Relaxed crystal structures

ThPdSn (P63mc), relaxed in r2SCAN:
{"group": "P6_3mc", "cell": {"a": 4.751, "c": 23.539}, "sites": [["Th", "2b", "2/3", "1/3", 0.081], ["Th", "2a", 0, 0, 0.251], ["Th", "2b", "1/3", "2/3", 0.4185], ["Pd", "2a", 0, 0, 0.1279], ["Pd", "2b", "1/3", "2/3", 0.2945], ["Pd", "2b", "2/3", "1/3", 0.4649], ["Sn", "2a", 0, 0, 0.0031], ["Sn", "2b", "1/3", "2/3", 0.1673], ["Sn", "2b", "2/3", "1/3", 0.3365]]}

ThRhAs (P63mc), relaxed in PBE:
{"group": "P6_3mc", "cell": {"a": 4.332, "c": 7.758}, "sites": [["Th", "2a", 0, 0, 0.25], ["Rh", "2b", "1/3", "2/3", 0.472], ["As", "2b", "1/3", "2/3", 0.0128]]}

ThRhAs (P63mc), relaxed in r2SCAN:
{"group": "P6_3mc", "cell": {"a": 4.309, "c": 7.79}, "sites": [["Th", "2a", 0, 0, 0.25], ["Rh", "2b", "1/3", "2/3", 0.473], ["As", "2b", "1/3", "2/3", 0.0108]]}

ThIrAs (P63mc), relaxed in PBE:
{"group": "P6_3mc", "cell": {"a": 4.318, "c": 7.93}, "sites": [["Th", "2a", 0, 0, 0.25], ["Ir", "2b", "1/3", "2/3", 0.474], ["As", "2b", "1/3", "2/3", 0.0109]]}

ThAuIn (P63mc), relaxed in r2SCAN:
{"group": "P6_3mc", "cell": {"a": 4.826, "c": 23.901}, "sites": [["Th", "2b", "2/3", "1/3", 0.08], ["Th", "2a", 0, 0, 0.2507], ["Th", "2b", "1/3", "2/3", 0.419], ["Au", "2a", 0, 0, 0.1266], ["Au", "2b", "1/3", "2/3", 0.2942], ["Au", "2b", "2/3", "1/3", 0.4689], ["In", "2a", 0, 0, 0.0026], ["In", "2b", "1/3", "2/3", 0.1667], ["In", "2b", "2/3", "1/3", 0.3369]]}

ThNiGe (P63mc), relaxed in PBE:
{"group": "P6_3mc", "cell": {"a": 4.222, "c": 7.844}, "sites": [["Th", "2a", 0, 0, 0.25], ["Ni", "2b", "1/3", "2/3", 0.4772], ["Ge", "2b", "1/3", "2/3", 0.0074]]}

ThAuGa (P63mc), relaxed in r2SCAN:
{"group": "P6_3mc", "cell": {"a": 4.546, "c": 7.639}, "sites": [["Th", "2a", 0, 0, 0.25], ["Au", "2b", "1/3", "2/3", 0.4622], ["Ga", "2b", "1/3", "2/3", 0.0316]]}
